Relaxed structures from a DFT study of C at the asymmetric 52.2° grain boundary (3 -4 0)/(2 -11 10) (Σ75) in bcc Mo

They can include metastable forms and reference structures, such as a clean host or a free molecule. Learned potentials proposed many of the starting structures, and made any amorphous part.

A form of the boundary (C4Mo294), relaxed in r2SCAN:
298
Lattice="9.4523 0 -0.0076 -3.1508 15.7539 0.0154 2.8593 -1.1382 31.3667" pbc="T T T"
Mo 1.575 7.874 0.006
Mo 0.029 5.672 0.31
Mo 3.18 5.677 0.304
Mo 6.325 5.673 0.308
Mo 1.614 3.468 0.616
Mo 4.763 3.466 0.615
Mo 7.912 3.465 0.621
Mo 0.014 1.252 0.932
Mo 3.17 1.252 0.931
Mo 6.312 1.255 0.933
Mo -1.593 14.807 1.265
Mo 1.552 14.81 1.281
Mo 4.701 14.808 1.269
Mo -0.042 12.619 1.587
Mo 3.104 12.616 1.596
Mo 6.257 12.618 1.583
Mo -1.62 10.401 1.886
Mo 1.537 10.404 1.902
Mo 4.684 10.408 1.896
Mo 0.003 8.18 2.197
Mo 3.152 8.178 2.222
Mo 6.287 8.177 2.208
Mo 1.617 5.973 2.539
Mo 4.765 5.986 2.533
Mo 7.92 5.981 2.527
Mo 0.06 3.794 2.806
Mo 3.212 3.808 2.809
Mo 6.362 3.811 2.815
Mo 1.621 1.561 3.088
Mo 4.77 1.57 3.112
Mo 7.908 1.555 3.112
Mo -0.042 15.104 3.516
Mo 3.092 15.109 3.524
Mo 6.251 15.107 3.489
Mo -1.658 12.945 3.789
Mo 1.49 12.971 3.828
Mo 4.642 12.965 3.804
Mo -0.086 10.748 4.054
Mo 3.067 10.727 4.081
Mo 6.21 10.746 4.063
Mo 7.847 8.468 4.34
Mo 1.611 8.45 4.394
Mo 4.708 8.482 4.409
Mo 0.094 6.229 4.789
Mo 3.234 6.278 4.82
Mo 6.392 6.264 4.812
Mo 1.719 4.084 5.031
Mo 4.869 4.142 5.042
Mo 8.017 4.106 5.032
Mo 0.134 1.873 5.163
Mo 3.28 1.889 5.178
Mo 6.411 1.89 5.19
Mo -1.737 15.4 5.725
Mo 4.507 15.364 5.847
Mo 1.373 15.382 6.039
Mo 2.904 13.236 6.104
Mo -0.232 13.254 6.137
Mo 6.108 13.312 6.096
Mo 1.388 11.019 6.196
Mo 4.554 11.104 6.198
Mo 7.688 11.067 6.202
Mo -0.092 8.766 6.302
Mo 6.258 8.764 6.452
Mo 3.178 8.793 6.62
Mo 8.212 1.868 7.219
Mo 3.468 4.242 7.248
Mo 1.785 6.333 7.245
Mo 1.982 1.869 7.268
Mo 5.133 2.125 7.327
Mo 0.28 4.127 7.258
Mo 6.636 4.304 7.273
Mo 8.053 6.548 7.251
Mo 4.914 6.639 7.264
Mo 1.131 8.884 8.374
Mo 7.866 9.463 8.417
Mo 5.228 10.196 8.449
Mo 2.669 11.114 8.436
C 2.979 7.64 8.538
C 6.657 7.567 8.486
Mo -0.018 11.714 8.498
Mo 6.814 12.378 8.505
Mo 4.232 13.223 8.48
Mo 1.499 13.916 8.592
Mo -1.136 14.687 8.597
Mo 5.703 15.387 8.729
Mo 6.19 0.291 8.949
Mo 3.482 1.009 9.219
Mo 0.713 1.89 9.404
Mo 7.564 2.712 9.457
Mo 4.959 3.36 9.578
Mo 2.292 4.047 9.562
Mo 9.146 4.895 9.655
Mo 6.516 5.642 9.68
Mo 3.902 6.207 9.816
Mo 1.363 6.934 10.093
Mo 8.291 7.704 10.195
Mo 5.69 8.442 10.277
Mo 3.119 9.116 10.307
Mo 0.447 10.002 10.574
Mo 7.279 10.716 10.64
Mo 4.649 11.436 10.682
Mo 2.036 12.19 10.763
Mo -0.626 12.929 10.809
Mo 6.205 13.659 10.869
Mo 3.573 14.38 10.97
Mo 0.917 15.071 11.103
Mo 1.408 0.056 11.242
Mo 8.206 0.789 11.352
Mo 5.582 1.514 11.464
Mo 2.933 2.25 11.606
Mo 9.747 3.015 11.72
Mo 7.128 3.746 11.806
Mo 4.51 4.465 11.901
Mo 1.892 5.192 12.012
Mo 8.716 5.934 12.13
Mo 6.109 6.666 12.212
Mo 3.52 7.41 12.329
Mo 0.916 8.153 12.46
Mo 7.733 8.898 12.571
Mo 5.114 9.636 12.662
Mo 2.527 10.374 12.764
Mo -0.103 11.129 12.878
Mo 6.714 11.874 12.962
Mo 4.093 12.595 13.039
Mo 1.457 13.324 13.139
Mo -1.184 14.061 13.241
Mo 5.626 14.783 13.341
Mo 6.138 -0.245 13.456
Mo 3.508 0.486 13.571
Mo 10.313 1.216 13.68
Mo 7.676 1.949 13.787
Mo 5.051 2.686 13.897
Mo 2.427 3.418 14.004
Mo 9.25 4.157 14.111
Mo 6.627 4.894 14.219
Mo 4.016 5.628 14.314
Mo 1.405 6.365 14.425
Mo 8.24 7.106 14.531
Mo 5.621 7.845 14.645
Mo 3.013 8.581 14.749
Mo 0.392 9.324 14.859
Mo 7.221 10.066 14.961
Mo 4.604 10.803 15.059
Mo 1.985 11.538 15.163
Mo -0.646 12.277 15.268
Mo 6.172 13.008 15.368
Mo 3.537 13.739 15.47
Mo 0.905 14.467 15.577
Mo 10.869 -0.556 15.677
Mo 8.231 0.174 15.793
Mo 5.599 0.902 15.9
Mo 2.964 1.633 16.002
Mo 9.781 2.365 16.102
Mo 7.151 3.103 16.207
Mo 4.532 3.838 16.311
Mo 1.915 4.575 16.408
Mo 8.744 5.317 16.511
Mo 6.122 6.06 16.621
Mo 3.515 6.796 16.725
Mo 0.896 7.536 16.839
Mo 7.73 8.276 16.945
Mo 5.12 9.013 17.056
Mo 2.508 9.747 17.151
Mo -0.115 10.484 17.259
Mo 6.709 11.223 17.366
Mo 4.085 11.955 17.473
Mo 1.46 12.692 17.583
Mo -1.177 13.425 17.689
Mo 5.627 14.155 17.799
Mo 2.997 14.886 17.914
Mo 3.51 -0.141 18.028
Mo 10.32 0.581 18.129
Mo 7.679 1.317 18.231
Mo 5.042 2.046 18.331
Mo 2.421 2.768 18.408
Mo 9.239 3.513 18.492
Mo 6.608 4.267 18.605
Mo 4.022 5.005 18.708
Mo 1.402 5.743 18.799
Mo 8.219 6.488 18.91
Mo 5.615 7.231 19.041
Mo 3.026 7.976 19.158
Mo 0.419 8.707 19.24
Mo 7.244 9.45 19.357
Mo 4.626 10.176 19.469
Mo 2.007 10.896 19.564
Mo -0.612 11.626 19.65
Mo 6.202 12.392 19.764
Mo 3.553 13.127 19.906
Mo 0.93 13.852 20.018
Mo 7.728 14.585 20.128
Mo 8.219 -0.43 20.267
Mo 5.563 0.262 20.4
Mo 2.931 0.983 20.501
Mo 9.762 1.712 20.561
Mo 7.099 2.451 20.607
Mo 4.487 3.205 20.688
Mo 1.857 3.925 20.73
Mo 8.689 4.639 20.796
Mo 6.016 5.526 21.063
Mo 3.446 6.199 21.093
Mo 0.845 6.937 21.175
Mo 7.773 7.707 21.277
Mo 5.233 8.434 21.554
Mo 2.62 8.999 21.69
Mo -0.011 9.746 21.715
Mo 6.844 10.594 21.807
Mo 4.177 11.281 21.792
Mo 1.572 11.929 21.913
Mo 8.423 12.751 21.966
Mo 5.654 13.632 22.151
Mo 2.946 14.35 22.421
Mo 3.433 -0.746 22.641
Mo 10.272 -0.046 22.773
Mo 7.637 0.726 22.778
C 6.157 7.001 22.832
Mo 4.904 1.419 22.89
Mo 2.322 2.263 22.865
Mo 9.154 2.927 22.872
Mo 6.466 3.527 22.934
Mo 3.907 4.445 22.921
C 2.478 7.074 22.884
Mo 1.27 5.179 22.953
Mo 8.004 5.757 22.996
Mo 4.002 12.516 24.043
Mo 4.222 8.002 24.106
Mo 1.083 8.093 24.119
Mo 7.351 8.308 24.125
Mo 2.499 10.337 24.097
Mo 5.668 10.399 24.122
Mo 8.856 10.515 24.112
Mo 7.153 12.773 24.102
Mo 0.924 12.773 24.151
Mo 5.957 5.848 24.75
Mo 2.878 5.877 24.918
Mo 9.227 5.875 25.068
Mo 9.368 1.387 25.233
Mo 4.581 3.537 25.172
Mo 1.447 3.574 25.168
Mo 7.747 3.622 25.174
Mo 7.763 -0.741 25.33
Mo 3.028 1.329 25.274
Mo 6.232 1.405 25.266
Mo 4.628 -0.722 25.523
Mo 10.873 -0.759 25.645
Mo 2.725 12.751 26.18
Mo 5.856 12.752 26.192
Mo 9.002 12.768 26.207
Mo 1.118 10.536 26.338
Mo 4.267 10.499 26.328
Mo 7.416 10.557 26.339
Mo 5.902 8.364 26.55
Mo 2.743 8.377 26.558
Mo 9.042 8.412 26.581
Mo 1.288 6.173 27.03
Mo 4.427 6.159 26.961
Mo 7.524 6.191 26.976
Mo 2.926 3.895 27.307
Mo 6.069 3.914 27.289
Mo 9.222 3.893 27.316
Mo 7.646 1.67 27.542
Mo 4.494 1.676 27.566
Mo 10.794 1.696 27.581
Mo 6.044 -0.468 27.846
Mo 2.884 -0.465 27.881
Mo 9.178 -0.462 27.854
Mo 1.228 13.086 28.258
Mo 4.366 13.071 28.258
Mo 7.515 13.081 28.282
Mo 2.773 10.83 28.555
Mo 5.924 10.834 28.561
Mo 9.076 10.847 28.564
Mo 1.216 8.661 28.842
Mo 4.371 8.655 28.837
Mo 7.518 8.668 28.83
Mo 5.984 6.464 29.148
Mo 2.849 6.464 29.162
Mo 9.132 6.461 29.173
Mo 4.452 4.233 29.474
Mo 7.599 4.237 29.467
Mo 10.756 4.24 29.484
Mo 2.878 2.023 29.786
Mo 6.032 2.025 29.774
Mo 9.177 2.022 29.782
Mo 4.435 -0.167 30.101
Mo 7.583 -0.169 30.089
Mo 10.728 -0.165 30.105
Mo 2.824 13.387 30.437
Mo 5.966 13.389 30.439
Mo 9.122 13.389 30.438
Mo 1.224 11.177 30.749
Mo 4.373 11.175 30.755
Mo 7.522 11.174 30.754
Mo 2.81 8.969 31.062
Mo 5.955 8.965 31.066
Mo 9.107 8.969 31.06
Mo 1.284 6.739 31.367
Mo 7.56 6.767 31.364

A form of the boundary (C4Mo294), relaxed in r2SCAN:
298
Lattice="9.4523 0 -0.0008 -3.1508 15.7539 -0.0088 2.8183 -1.0366 31.4027" pbc="T T T"
Mo -1.575 7.877 0
Mo 1.574 7.873 0.005
Mo 4.725 7.863 -0.006
Mo 0.031 5.672 0.307
Mo 3.181 5.676 0.297
Mo 6.33 5.672 0.303
Mo 1.617 3.463 0.604
Mo 4.769 3.466 0.609
Mo 7.918 3.46 0.613
Mo 0.012 1.251 0.934
Mo 3.169 1.252 0.923
Mo 6.311 1.254 0.932
Mo -1.601 14.808 1.273
Mo 1.548 14.811 1.284
Mo 4.696 14.81 1.278
Mo -0.05 12.622 1.591
Mo 3.099 12.615 1.607
Mo 6.253 12.621 1.591
Mo -1.626 10.402 1.888
Mo 1.532 10.401 1.906
Mo 4.681 10.407 1.903
Mo 0.009 8.18 2.196
Mo 3.156 8.174 2.216
Mo 6.29 8.177 2.209
Mo 1.622 5.969 2.529
Mo 4.769 5.989 2.524
Mo 7.925 5.978 2.519
Mo 0.067 3.797 2.802
Mo 3.218 3.809 2.786
Mo 6.37 3.816 2.803
Mo 1.62 1.565 3.081
Mo 4.771 1.566 3.101
Mo 7.912 1.555 3.111
Mo -0.049 15.112 3.531
Mo 6.244 15.113 3.5
Mo 3.078 15.117 3.551
Mo -1.667 12.945 3.794
Mo 1.462 12.968 3.824
Mo 4.632 12.973 3.817
Mo -0.09 10.738 4.053
Mo 3.065 10.69 4.077
Mo 6.206 10.746 4.067
Mo 7.851 8.468 4.341
Mo 1.618 8.438 4.401
Mo 4.708 8.471 4.427
Mo 0.108 6.246 4.79
Mo 3.252 6.267 4.793
Mo 6.408 6.263 4.805
Mo 1.731 4.09 5.027
Mo 4.878 4.143 5.016
Mo 8.039 4.121 5.028
Mo 0.142 1.888 5.162
Mo 3.282 1.911 5.152
Mo 6.418 1.921 5.184
Mo -1.746 15.399 5.744
Mo 2.889 13.093 6.014
Mo 4.415 15.368 5.992
Mo -0.233 13.229 6.143
Mo 6.096 13.306 6.105
Mo 1.387 10.97 6.199
Mo 4.555 11.054 6.202
Mo 7.684 11.065 6.207
Mo -0.089 8.766 6.317
Mo 1.24 15.493 6.402
Mo 6.277 8.762 6.466
Mo 3.187 8.731 6.652
Mo 8.245 1.91 7.225
Mo 3.479 4.283 7.228
Mo 1.826 6.375 7.234
Mo 5.013 6.578 7.18
Mo 2.022 1.868 7.268
Mo 5.129 2.194 7.317
Mo 0.313 4.164 7.266
Mo 6.671 4.325 7.277
Mo 8.12 6.562 7.298
C 2.985 14.69 7.394
Mo 1.106 8.815 8.398
Mo 7.857 9.455 8.436
C 6.66 7.556 8.49
Mo 5.206 10.213 8.472
Mo 2.66 11.058 8.465
Mo -0.04 11.681 8.514
Mo 6.806 12.389 8.513
Mo 4.223 13.262 8.503
Mo -1.138 14.686 8.615
Mo 1.419 13.865 8.658
Mo 5.767 15.425 8.788
Mo 6.207 0.339 8.945
Mo 3.491 1.016 9.247
Mo 0.738 1.927 9.41
Mo 7.572 2.748 9.468
Mo 4.951 3.397 9.58
Mo 2.31 4.098 9.554
Mo 9.145 4.92 9.667
Mo 6.498 5.666 9.684
Mo 3.85 6.272 9.72
Mo 1.369 6.965 10.114
Mo 8.264 7.715 10.224
Mo 5.618 8.44 10.259
Mo 3.067 9.211 10.412
Mo 0.43 10.012 10.595
Mo 7.267 10.722 10.66
Mo 4.646 11.466 10.707
Mo 2.022 12.206 10.786
Mo -0.634 12.939 10.838
Mo 6.203 13.674 10.883
Mo 3.567 14.399 10.998
Mo 0.921 15.104 11.133
Mo 1.413 0.082 11.266
Mo 8.205 0.818 11.356
Mo 5.576 1.564 11.496
Mo 2.931 2.288 11.616
Mo 9.749 3.046 11.728
Mo 7.118 3.777 11.815
Mo 4.492 4.527 11.875
Mo 1.881 5.232 12.011
Mo 8.697 5.959 12.147
Mo 6.092 6.703 12.217
Mo 3.498 7.448 12.339
Mo 0.887 8.181 12.496
Mo 7.71 8.921 12.592
Mo 5.111 9.667 12.693
Mo 2.516 10.408 12.791
Mo -0.12 11.154 12.902
Mo 6.704 11.898 12.984
Mo 4.092 12.625 13.066
Mo 1.45 13.349 13.165
Mo -1.192 14.087 13.262
Mo 5.619 14.813 13.358
Mo 6.135 -0.214 13.473
Mo 3.5 0.514 13.589
Mo 10.304 1.246 13.69
Mo 7.673 1.982 13.798
Mo 5.045 2.713 13.902
Mo 2.426 3.45 14.007
Mo 9.243 4.188 14.118
Mo 6.612 4.923 14.222
Mo 4.006 5.659 14.318
Mo 1.394 6.395 14.441
Mo 8.222 7.132 14.552
Mo 5.607 7.873 14.662
Mo 3.005 8.611 14.769
Mo 0.383 9.355 14.88
Mo 7.21 10.095 14.987
Mo 4.593 10.83 15.084
Mo 1.975 11.567 15.19
Mo -0.658 12.302 15.293
Mo 6.165 13.036 15.394
Mo 3.53 13.768 15.493
Mo 0.896 14.497 15.595
Mo 7.709 15.227 15.692
Mo 8.222 0.202 15.808
Mo 5.587 0.932 15.909
Mo 2.953 1.663 16.008
Mo 9.775 2.397 16.11
Mo 7.142 3.133 16.212
Mo 4.525 3.869 16.318
Mo 1.907 4.604 16.415
Mo 8.735 5.344 16.522
Mo 6.112 6.088 16.634
Mo 3.511 6.826 16.74
Mo 0.896 7.567 16.851
Mo 7.724 8.305 16.962
Mo 5.111 9.04 17.085
Mo 2.505 9.776 17.18
Mo -0.125 10.511 17.284
Mo 6.691 11.249 17.395
Mo 4.072 11.986 17.501
Mo 1.444 12.718 17.604
Mo -1.187 13.453 17.712
Mo 5.618 14.185 17.813
Mo 2.982 14.913 17.929
Mo 3.499 -0.113 18.044
Mo 10.31 0.612 18.141
Mo 7.667 1.35 18.237
Mo 5.026 2.075 18.337
Mo 2.413 2.802 18.419
Mo 9.237 3.546 18.501
Mo 6.601 4.292 18.612
Mo 4.007 5.033 18.709
Mo 1.407 5.778 18.81
Mo 8.23 6.518 18.906
Mo 5.619 7.252 19.063
Mo 3.025 7.996 19.185
Mo 0.42 8.74 19.255
Mo 7.237 9.467 19.391
Mo 4.625 10.172 19.527
Mo 1.999 10.922 19.587
Mo -0.632 11.654 19.674
Mo 6.187 12.411 19.786
Mo 3.541 13.135 19.906
Mo 0.912 13.881 20.046
Mo 7.705 14.617 20.136
Mo 8.196 -0.405 20.27
Mo 5.55 0.301 20.405
Mo 2.914 1.025 20.519
Mo 9.752 1.76 20.564
Mo 7.095 2.493 20.616
Mo 4.471 3.233 20.696
Mo 1.85 3.977 20.743
Mo 8.687 4.687 20.807
Mo 6.051 5.488 20.99
Mo 3.499 6.259 21.143
Mo 0.853 6.984 21.179
Mo 7.748 7.734 21.288
Mo 5.267 8.427 21.683
Mo 2.619 9.033 21.718
Mo -0.028 9.78 21.735
Mo 6.807 10.601 21.848
Mo 4.166 11.302 21.822
Mo 1.545 11.951 21.934
Mo 8.379 12.773 21.992
Mo 5.626 13.684 22.156
Mo 2.911 14.36 22.457
Mo 3.35 -0.726 22.614
Mo 7.699 0.834 22.744
Mo 10.255 0.013 22.787
Mo 4.894 1.438 22.9
Mo 2.311 2.31 22.889
Mo 9.157 3.018 22.888
Mo 6.457 3.641 22.937
Mo 3.911 4.487 22.93
C 2.457 7.144 22.912
Mo 1.261 5.244 22.966
Mo 8.012 5.885 23.004
C 6.132 0.009 24.008
Mo 0.998 8.137 24.104
Mo 2.446 10.374 24.125
Mo 8.804 10.535 24.137
Mo 3.988 12.505 24.085
Mo 7.096 12.831 24.135
Mo 4.104 8.121 24.223
Mo 7.291 8.324 24.169
Mo 5.638 10.416 24.175
Mo 0.872 12.789 24.178
Mo 5.93 5.968 24.751
Mo 2.841 5.937 24.937
Mo 7.877 -0.794 25
Mo 9.206 5.933 25.085
Mo 1.434 3.634 25.196
Mo 4.562 3.645 25.2
Mo 7.73 3.729 25.203
Mo 3.021 1.393 25.297
Mo 9.35 1.47 25.26
Mo 4.702 -0.669 25.41
Mo 6.228 1.606 25.388
Mo 10.863 -0.7 25.659
Mo 2.699 12.778 26.218
Mo 8.976 12.812 26.241
Mo 5.835 12.789 26.25
Mo 1.078 10.578 26.374
Mo 4.239 10.557 26.386
Mo 7.386 10.609 26.375
Mo 2.709 8.436 26.597
Mo 5.865 8.432 26.609
Mo 9.01 8.453 26.613
Mo 4.41 6.228 26.975
Mo 7.5 6.262 27.001
Mo 1.267 6.231 27.061
Mo 2.912 3.953 27.335
Mo 6.052 4.009 27.325
Mo 9.207 3.961 27.349
Mo 4.485 1.726 27.586
Mo 7.656 1.732 27.578
Mo 10.784 1.755 27.608
Mo 2.873 -0.414 27.902
Mo 6.039 -0.417 27.852
Mo 9.166 -0.412 27.871
Mo 1.205 13.144 28.291
Mo 4.346 13.133 28.302
Mo 7.497 13.134 28.321
Mo 2.747 10.883 28.599
Mo 5.899 10.89 28.616
Mo 9.051 10.902 28.601
Mo 1.193 8.721 28.883
Mo 4.348 8.71 28.878
Mo 7.496 8.73 28.873
Mo 2.827 6.522 29.193
Mo 5.962 6.526 29.186
Mo 9.108 6.519 29.206
Mo 4.437 4.292 29.499
Mo 7.585 4.299 29.496
Mo 10.743 4.297 29.514
Mo 2.864 2.079 29.812
Mo 6.018 2.085 29.795
Mo 9.167 2.077 29.812
Mo 4.421 -0.111 30.124
Mo 7.569 -0.112 30.118
Mo 10.718 -0.109 30.129
Mo 2.806 13.446 30.47
Mo 5.948 13.447 30.48
Mo 9.105 13.449 30.468
Mo 1.2 11.239 30.789
Mo 4.349 11.233 30.793
Mo 7.501 11.236 30.799
Mo 2.787 9.027 31.099
Mo 5.936 9.023 31.105
Mo 9.087 9.027 31.095

A form of the boundary (C4Mo294), relaxed in r2SCAN:
298
Lattice="9.4523 0 -0.0026 -3.1508 15.7539 -0.0132 2.9248 -1.0902 31.4033" pbc="T T T"
Mo -1.575 7.877 0
Mo 1.575 7.873 0.003
Mo 4.718 7.853 -0.003
Mo 0.03 5.67 0.306
Mo 3.181 5.674 0.298
Mo 6.328 5.673 0.303
Mo 1.616 3.462 0.606
Mo 4.765 3.467 0.611
Mo 7.915 3.462 0.614
Mo 0.013 1.251 0.933
Mo 3.169 1.252 0.924
Mo 6.311 1.255 0.932
Mo -1.599 14.806 1.273
Mo 1.549 14.812 1.284
Mo 4.697 14.812 1.276
Mo -0.048 12.622 1.592
Mo 3.102 12.616 1.604
Mo 6.254 12.619 1.593
Mo -1.624 10.401 1.889
Mo 1.533 10.402 1.903
Mo 4.683 10.407 1.9
Mo 0.002 8.175 2.201
Mo 3.152 8.173 2.216
Mo 6.288 8.177 2.207
Mo 1.62 5.968 2.534
Mo 4.766 5.989 2.527
Mo 7.92 5.979 2.524
Mo 0.064 3.797 2.801
Mo 3.217 3.812 2.791
Mo 6.366 3.817 2.802
Mo 1.623 1.561 3.079
Mo 4.773 1.57 3.099
Mo 7.912 1.556 3.11
Mo -0.045 15.112 3.534
Mo 3.082 15.119 3.549
Mo 6.25 15.113 3.499
Mo -1.661 12.943 3.798
Mo 1.466 12.968 3.822
Mo 4.638 12.976 3.81
Mo -0.086 10.736 4.055
Mo 3.07 10.696 4.068
Mo 6.21 10.744 4.068
Mo 7.846 8.463 4.346
Mo 1.605 8.439 4.393
Mo 4.715 8.477 4.415
Mo 0.085 6.229 4.806
Mo 3.23 6.285 4.812
Mo 6.392 6.256 4.793
Mo 1.725 4.084 5.027
Mo 4.87 4.149 5.021
Mo 8.023 4.11 5.028
Mo 0.148 1.885 5.153
Mo 3.289 1.91 5.151
Mo 6.421 1.928 5.184
Mo -1.738 15.395 5.749
Mo 2.897 13.098 6.01
Mo 4.431 15.37 5.996
Mo -0.227 13.222 6.147
Mo 6.104 13.301 6.1
Mo 1.388 10.974 6.203
Mo 4.564 11.064 6.201
Mo 7.679 11.053 6.209
Mo -0.094 8.762 6.322
Mo 1.24 15.502 6.425
Mo 6.257 8.737 6.474
Mo 3.179 8.791 6.627
Mo 8.258 1.888 7.218
Mo 3.487 4.252 7.243
Mo 4.878 6.612 7.208
Mo 8.107 6.577 7.194
Mo 2.043 1.858 7.266
Mo 5.156 2.199 7.323
Mo 0.289 4.123 7.265
Mo 6.664 4.422 7.311
Mo 1.786 6.325 7.256
C 3.001 14.693 7.39
Mo 1.143 8.843 8.393
Mo 7.887 9.467 8.427
Mo 2.691 11.107 8.449
C 3 7.625 8.54
Mo 5.281 10.2 8.476
Mo -0.023 11.661 8.522
Mo 6.832 12.394 8.51
Mo 4.253 13.276 8.496
Mo -1.105 14.676 8.62
Mo 1.444 13.853 8.652
Mo 5.803 15.417 8.795
Mo 6.239 0.332 8.948
Mo 3.53 1.005 9.248
Mo 0.776 1.901 9.419
Mo 7.627 2.715 9.467
Mo 5.005 3.363 9.605
Mo 2.338 4.059 9.577
Mo 9.195 4.909 9.671
Mo 6.573 5.597 9.73
Mo 4 6.235 9.814
Mo 1.419 6.928 10.118
Mo 8.301 7.713 10.195
Mo 5.73 8.413 10.251
Mo 3.154 9.13 10.325
Mo 0.491 9.986 10.593
Mo 7.312 10.71 10.654
Mo 4.684 11.434 10.689
Mo 2.067 12.172 10.783
Mo -0.596 12.914 10.837
Mo 6.241 13.655 10.887
Mo 3.609 14.373 10.993
Mo 0.965 15.077 11.13
Mo 1.457 0.057 11.269
Mo 8.248 0.793 11.365
Mo 5.628 1.525 11.503
Mo 2.98 2.253 11.629
Mo 9.797 3.018 11.736
Mo 7.178 3.75 11.823
Mo 4.549 4.466 11.919
Mo 1.938 5.193 12.029
Mo 8.758 5.939 12.14
Mo 6.15 6.663 12.223
Mo 3.558 7.406 12.34
Mo 0.953 8.15 12.478
Mo 7.771 8.892 12.581
Mo 5.162 9.621 12.663
Mo 2.571 10.371 12.776
Mo -0.071 11.122 12.898
Mo 6.75 11.864 12.973
Mo 4.136 12.587 13.058
Mo 1.496 13.319 13.16
Mo -1.146 14.056 13.261
Mo 5.667 14.779 13.358
Mo 6.182 -0.246 13.477
Mo 3.55 0.484 13.596
Mo 10.355 1.212 13.697
Mo 7.724 1.949 13.808
Mo 5.099 2.683 13.915
Mo 2.47 3.417 14.023
Mo 9.295 4.157 14.129
Mo 6.671 4.894 14.234
Mo 4.06 5.626 14.335
Mo 1.448 6.365 14.444
Mo 8.278 7.103 14.549
Mo 5.661 7.84 14.655
Mo 3.055 8.58 14.763
Mo 0.431 9.32 14.875
Mo 7.255 10.059 14.973
Mo 4.641 10.798 15.074
Mo 2.022 11.534 15.178
Mo -0.609 12.27 15.283
Mo 6.211 13.005 15.388
Mo 3.578 13.736 15.487
Mo 0.944 14.462 15.594
Mo 7.76 15.195 15.686
Mo 8.273 0.174 15.809
Mo 5.639 0.9 15.916
Mo 3.007 1.63 16.015
Mo 9.826 2.366 16.121
Mo 7.196 3.102 16.225
Mo 4.577 3.838 16.329
Mo 1.963 4.576 16.43
Mo 8.787 5.316 16.528
Mo 6.163 6.056 16.64
Mo 3.557 6.796 16.748
Mo 0.939 7.533 16.854
Mo 7.769 8.271 16.96
Mo 5.158 9.01 17.068
Mo 2.547 9.742 17.169
Mo -0.078 10.479 17.274
Mo 6.748 11.218 17.381
Mo 4.119 11.953 17.488
Mo 1.494 12.687 17.596
Mo -1.137 13.423 17.706
Mo 5.668 14.152 17.808
Mo 3.035 14.882 17.926
Mo 3.551 -0.144 18.045
Mo 10.363 0.579 18.142
Mo 7.722 1.317 18.244
Mo 5.082 2.049 18.345
Mo 2.468 2.771 18.43
Mo 9.288 3.513 18.506
Mo 6.647 4.265 18.627
Mo 4.055 5.015 18.74
Mo 1.447 5.743 18.822
Mo 8.265 6.486 18.925
Mo 5.66 7.229 19.063
Mo 3.068 7.973 19.18
Mo 0.46 8.696 19.263
Mo 7.279 9.442 19.374
Mo 4.669 10.17 19.484
Mo 2.039 10.885 19.58
Mo -0.579 11.618 19.667
Mo 6.237 12.383 19.774
Mo 3.59 13.111 19.901
Mo 0.97 13.843 20.038
Mo 7.76 14.579 20.134
Mo 8.253 -0.441 20.273
Mo 5.608 0.262 20.41
Mo 2.977 0.98 20.516
Mo 9.813 1.721 20.567
Mo 7.151 2.463 20.62
Mo 4.534 3.201 20.714
Mo 1.906 3.926 20.749
Mo 8.727 4.649 20.81
Mo 6.063 5.506 21.078
Mo 3.487 6.222 21.152
Mo 0.917 6.923 21.208
Mo 7.799 7.707 21.285
Mo 5.218 8.401 21.589
Mo 2.645 9.039 21.673
Mo 0.022 9.727 21.733
Mo 6.88 10.577 21.826
Mo 4.212 11.272 21.798
Mo 1.591 11.921 21.936
Mo 8.441 12.735 21.985
Mo 5.688 13.631 22.155
Mo 2.978 14.304 22.455
Mo 3.415 -0.781 22.609
Mo 10.322 -0.04 22.783
Mo 7.774 0.783 22.751
Mo 4.964 1.359 22.907
Mo 2.385 2.242 22.893
Mo 9.24 2.975 22.881
Mo 3.936 4.436 22.927
C 6.217 7.011 22.863
Mo 6.526 3.529 22.954
Mo 1.33 5.169 22.976
Mo 8.075 5.793 23.011
C 6.217 -0.058 24.013
Mo 7.432 8.311 24.147
Mo 2.554 10.214 24.092
Mo 8.928 10.512 24.138
Mo 4.062 12.436 24.08
Mo 7.174 12.777 24.137
Mo 4.34 8.024 24.195
Mo 1.111 8.058 24.209
Mo 5.73 10.384 24.16
Mo 0.959 12.748 24.185
Mo 6.038 5.844 24.776
Mo 2.96 5.899 24.929
Mo 7.977 -0.866 24.978
Mo 9.312 5.874 25.081
Mo 1.539 3.583 25.194
Mo 4.653 3.571 25.203
Mo 7.83 3.662 25.201
Mo 3.114 1.335 25.303
Mo 9.444 1.413 25.256
Mo 4.787 -0.734 25.407
Mo 6.32 1.538 25.393
Mo 10.955 -0.759 25.654
Mo 2.796 12.708 26.219
Mo 9.069 12.751 26.25
Mo 5.928 12.726 26.252
Mo 1.195 10.525 26.375
Mo 4.347 10.487 26.382
Mo 7.493 10.552 26.376
Mo 2.826 8.38 26.61
Mo 5.988 8.35 26.591
Mo 9.133 8.407 26.597
Mo 4.503 6.159 26.989
Mo 7.613 6.197 27.01
Mo 1.371 6.172 27.057
Mo 3.007 3.892 27.335
Mo 6.148 3.939 27.335
Mo 9.303 3.9 27.348
Mo 4.58 1.66 27.593
Mo 7.751 1.667 27.581
Mo 10.879 1.692 27.605
Mo 2.967 -0.477 27.905
Mo 6.136 -0.483 27.854
Mo 9.262 -0.476 27.869
Mo 1.305 13.08 28.293
Mo 4.445 13.066 28.304
Mo 7.595 13.075 28.324
Mo 2.852 10.819 28.601
Mo 6.001 10.823 28.612
Mo 9.153 10.839 28.602
Mo 4.452 8.646 28.876
Mo 1.297 8.656 28.879
Mo 7.598 8.668 28.869
Mo 2.93 6.459 29.196
Mo 6.065 6.463 29.187
Mo 9.216 6.46 29.202
Mo 4.535 4.228 29.503
Mo 7.684 4.234 29.5
Mo 10.842 4.235 29.514
Mo 2.963 2.016 29.81
Mo 6.116 2.019 29.799
Mo 9.265 2.014 29.812
Mo 4.52 -0.176 30.127
Mo 7.669 -0.176 30.119
Mo 10.817 -0.17 30.13
Mo 2.906 13.381 30.472
Mo 6.048 13.384 30.479
Mo 9.205 13.384 30.47
Mo 1.303 11.173 30.789
Mo 4.452 11.169 30.792
Mo 7.602 11.173 30.797
Mo 2.89 8.963 31.1
Mo 6.036 8.961 31.105
Mo 9.187 8.965 31.097
